Relaxed point defects in La3Ge5 (P-62c)

Each is one defect in a periodic cell, named by the atoms that it adds and removes. Nearby atoms may have rearranged, and its site needn't be the most stable one. Unless it was free, the lattice is the bulk crystal's, which may come from another functional.

One La vacancy (Ge30La17), relaxed in r2SCAN:
47
Lattice="7.203 0 -8.8549 -3.6015 6.238 -8.8549 0 0 26.5648" pbc="T T T"
Ge 1.076 6.069 -10.975
La 2.369 4.198 -8.866
Ge 4.649 3.948 -6.667
Ge -3.565 6.225 -6.718
Ge 3.601 6.232 -6.605
Ge -0.017 4.136 -6.453
La 2.408 4.162 -4.436
Ge 3.607 2.091 -2.413
Ge 1.067 2.292 -2.204
Ge -2.141 4.198 -2.191
Ge 1.08 5.992 -2.227
Ge 3.591 6.237 -2.186
La 5.97 2.041 0.004
La -1.164 2.067 0.003
La 2.385 4.135 -0.005
Ge 4.68 0.159 2.103
Ge 1.443 2.05 2.184
Ge 4.645 3.958 2.189
Ge -0.007 4.165 2.222
La 2.392 0.001 4.427
La -1.184 2.069 4.4
La 5.971 2.06 4.407
La 2.406 4.159 4.423
Ge -0.006 0.018 6.586
Ge 3.576 2.08 6.644
Ge 1.026 2.317 6.649
Ge 1.126 6.012 6.631
Ge -2.154 4.164 6.666
La 2.385 0.001 8.854
La 2.434 4.163 8.861
La -1.19 6.234 8.856
Ge 4.673 0.269 11.049
Ge 7.183 0 11.116
Ge 1.476 2.049 11.057
Ge 4.643 3.912 11.078
Ge 0.002 4.148 11.079
La 2.392 0.006 13.299
La 5.999 2.071 13.318
La 2.385 4.172 13.299
La -1.216 6.23 13.263
Ge 3.6 2.082 15.521
Ge 1.042 2.279 15.473
Ge -2.168 4.177 15.494
Ge -3.563 6.234 15.594
La -1.207 2.114 17.701
Ge 4.725 0.21 19.925
Ge 1.422 2.066 19.859

One Ge vacancy (Ge29La18), relaxed in r2SCAN:
47
Lattice="7.203 0 -8.8549 -3.6015 6.238 -8.8549 0 0 26.5648" pbc="T T T"
Ge 3.604 6.23 -15.508
Ge 1.087 6.016 -11.065
La 2.42 4.183 -8.851
Ge 0.021 4.174 -6.66
Ge 4.691 3.972 -6.649
La 2.417 4.186 -4.441
Ge 3.606 2.116 -2.223
Ge 1.04 2.342 -2.224
Ge -2.1 4.212 -2.24
Ge 1.082 6.012 -2.181
La 2.401 0.05 0.007
La -1.189 2.103 -0.004
La 2.442 4.173 0.001
Ge 4.713 0.252 2.216
Ge 1.35 2.14 2.211
Ge 4.688 4.099 2.211
Ge 0.035 4.346 2.206
La 2.403 0.046 4.411
La -1.187 2.102 4.413
La 2.446 4.169 4.413
Ge 0.008 0.03 6.638
Ge 3.609 2.112 6.623
Ge 1.038 2.34 6.634
Ge -2.108 4.212 6.64
Ge 1.087 6.018 6.589
La 2.356 0.018 8.823
La 2.405 4.194 8.834
La -1.197 2.113 8.861
Ge 0.019 0.023 11.058
Ge 7.078 0.097 11.056
Ge 1.527 2.051 11.059
Ge 4.656 3.937 11.064
Ge 0.044 4.172 11.057
La 2.356 0.024 13.295
La -1.194 2.115 13.27
La 2.409 4.191 13.284
Ge 0.007 0.023 15.483
Ge 3.61 2.107 15.489
Ge 1.041 2.333 15.496
Ge -2.108 4.211 15.511
La 2.401 0.025 17.711
La -1.155 2.109 17.701
Ge 4.702 0.257 19.914
Ge 1.495 2.067 19.921
La 2.399 0.023 22.124
La -1.162 2.104 22.129
Ge 0.014 0.026 24.336
